Relaxed structures from a DFT study of a free-standing (110) film of 16 cation layers cut from rock salt (Fm-3m) ZnO; bare

They can include metastable forms, forms that only their symmetry keeps from distorting, and reference structures, such as a clean host or a free molecule. Many lattices were held, and may come from another functional. Learned potentials proposed many of the starting structures, and made any amorphous part.

A film (16 O and 16 Zn atoms), relaxed in r2SCAN+rVV10:
32
Lattice="3.0118 0 0 0 4.2594 0 0 0 37.3" pbc="T T F"
O 0.72 2.478 7.019
Zn 2.226 3.532 7.261
O 2.221 0.409 8.807
Zn 0.717 1.646 8.776
O 0.661 2.481 10.53
Zn 2.214 3.808 10.522
O 1.684 0.055 12.322
Zn 1.439 2.032 12.301
O 3.01 2.136 13.745
Zn 0.087 4.229 13.733
Zn 1.525 2.115 15.275
O 1.504 4.252 15.272
O 0.009 2.117 16.769
Zn 0.006 4.245 16.766
Zn 1.509 2.113 18.281
O 1.515 4.243 18.28
O 0.004 2.111 19.785
Zn 0.002 4.24 19.787
Zn 1.507 2.108 21.291
O 1.506 4.238 21.293
O 3.008 2.106 22.8
Zn 3.009 4.236 22.805
Zn 1.497 2.105 24.299
O 1.497 4.234 24.305
O 2.996 2.103 25.817
Zn 2.995 4.234 25.833
Zn 1.484 2.103 27.286
O 1.485 4.232 27.31
O 2.982 2.101 28.855
Zn 2.981 4.232 28.925
Zn 1.475 2.103 30.216
O 1.474 4.23 30.281

A film (16 O and 16 Zn atoms), relaxed in r2SCAN+rVV10:
32
Lattice="3.0118 0 0 0 4.2594 0 0 0 36.5" pbc="T T F"
O 3.008 2.125 7.013
Zn 3.007 4.255 7.078
Zn 1.501 2.126 8.367
O 1.502 4.256 8.438
O 3.009 2.128 9.98
Zn 3.008 4.258 10.005
O 1.503 0 11.472
Zn 1.503 2.131 11.456
Zn 3.01 0.003 12.989
O 3.011 2.131 12.982
O 1.506 0.001 14.485
Zn 1.505 2.133 14.481
O 0.002 2.128 15.991
Zn 0.002 4.258 15.993
Zn 1.51 2.122 17.496
O 1.51 4.253 17.497
O 0.006 2.12 19.003
Zn 0.006 4.247 19.004
Zn 1.514 2.116 20.507
O 1.514 4.249 20.509
O 0.009 2.121 22.015
Zn 0.009 4.248 22.019
Zn 1.516 2.123 23.511
O 1.516 4.255 23.518
Zn 0.009 0 25.044
O 0.01 2.131 25.028
O 1.515 0.006 26.519
Zn 1.515 2.136 26.494
Zn 0.006 0.013 28.133
O 0.006 2.141 28.062
Zn 1.512 2.148 29.421
O 1.512 0.014 29.487

A film (16 O and 16 Zn atoms), relaxed in r2SCAN+rVV10:
32
Lattice="3.0118 0 0 0 4.2594 0 0 0 37" pbc="T T F"
O 0.541 2.446 6.98
Zn 2.049 3.503 7.273
Zn 0.535 1.638 8.718
O 2.003 0.326 8.84
O 0.134 2.167 10.558
Zn 2.936 4.153 10.569
Zn 1.562 2.089 11.966
O 1.477 4.254 11.998
O 2.993 2.117 13.51
Zn 0 4.239 13.526
Zn 1.502 2.116 15.003
O 1.504 4.249 15.013
O 0.003 2.124 16.517
Zn 3.011 4.253 16.522
O 1.507 0.001 18.023
Zn 1.507 2.13 18.019
Zn 0.002 0.008 19.532
O 0.001 2.137 19.528
O 1.507 0.013 21.035
Zn 1.508 2.144 21.03
Zn 0.003 0.019 22.547
O 0.003 2.146 22.54
O 1.51 0.019 24.046
Zn 1.51 2.151 24.037
Zn 0.006 0.022 25.573
O 0.006 2.15 25.555
O 1.513 0.02 27.049
Zn 1.514 2.151 27.022
O 0.013 2.148 28.592
Zn 0.013 0.021 28.665
O 1.52 0.018 30.02
Zn 1.519 2.151 29.953

A film (16 O and 16 Zn atoms), relaxed in r2SCAN+rVV10:
32
Lattice="3.0118 0 0 0 4.2594 0 0 0 37.6" pbc="T T F"
O 2.445 1.787 6.997
Zn 0.937 0.729 7.284
Zn 2.453 2.597 8.734
O 0.984 3.908 8.853
Zn 0.064 0.088 10.584
O 2.862 2.073 10.576
Zn 1.437 2.155 11.986
O 1.523 4.25 12.017
Zn 3.007 0.01 13.546
O 0.013 2.133 13.532
O 1.506 0.006 15.035
Zn 1.507 2.138 15.027
Zn 3.011 0.009 16.546
O 3.008 2.137 16.541
O 1.505 0.009 18.047
Zn 1.505 2.14 18.044
Zn 3.011 0.01 19.556
O 3.01 2.138 19.553
O 1.501 0.007 21.059
Zn 1.504 2.138 21.054
Zn 3.01 0.008 22.573
O 3.009 2.135 22.565
O 1.515 0.002 24.068
Zn 1.498 2.139 24.054
Zn 2.938 0.025 25.614
O 0.013 2.12 25.583
Zn 1.564 2.217 27.016
O 1.352 4.203 27.024
O 2.489 1.778 28.746
Zn 0.946 0.466 28.866
Zn 2.442 2.857 30.315
O 0.938 3.915 30.603
